Relaxed structures: Fm-3m LaSe(100) on Pbca HfO2(001)

5 cells of LaSe(100) on 2 of HfO2(001), with [031] along [010]; the film is strained by +4.7% and +3.6% in the plane and −1.4% along its normal. The learned potential PET-MAD placed the film on the substrate, for up to three pairs of terminations. DFT then relaxed up to 6 Å on each side of the interface, with the rest of the substrate held and the rest of the film rigid, and the same atoms of each slab alone.

The strained slab of Fm-3m LaSe(100) alone (20 La and 20 Se atoms), relaxed in r2SCAN+rVV10:
40
Lattice="0 9.9676 0 -10.074 0 0 0 0 22.4" pbc="T T F"
Se -8.757 1.068 6.55
Se -4.728 3.061 6.55
Se -0.698 5.055 6.55
Se -6.743 7.048 6.55
Se -2.713 9.042 6.55
La -5.736 0.071 6.826
La -1.706 2.064 6.826
La -7.75 4.058 6.826
La -3.721 6.051 6.826
La -9.765 8.045 6.826
Se -5.736 0.071 9.714
La -8.758 1.068 9.665
Se -1.707 2.065 9.714
La -4.729 3.062 9.665
Se -7.751 4.059 9.714
La -0.699 5.055 9.665
Se -3.721 6.052 9.714
La -6.744 7.049 9.665
Se -9.766 8.046 9.714
La -2.714 9.042 9.665
La -5.735 0.071 12.708
Se -8.761 1.069 12.674
La -1.705 2.064 12.708
Se -4.731 3.062 12.674
La -7.75 4.058 12.708
Se -0.702 5.056 12.674
La -3.72 6.051 12.708
Se -6.746 7.049 12.674
La -9.764 8.045 12.708
Se -2.717 9.043 12.674
La -8.759 1.066 15.531
La -4.729 3.059 15.531
La -0.7 5.053 15.531
La -6.744 7.046 15.531
La -2.714 9.04 15.531
Se -5.734 0.071 15.799
Se -1.704 2.064 15.799
Se -7.749 4.058 15.799
Se -3.719 6.051 15.799
Se -9.764 8.045 15.799
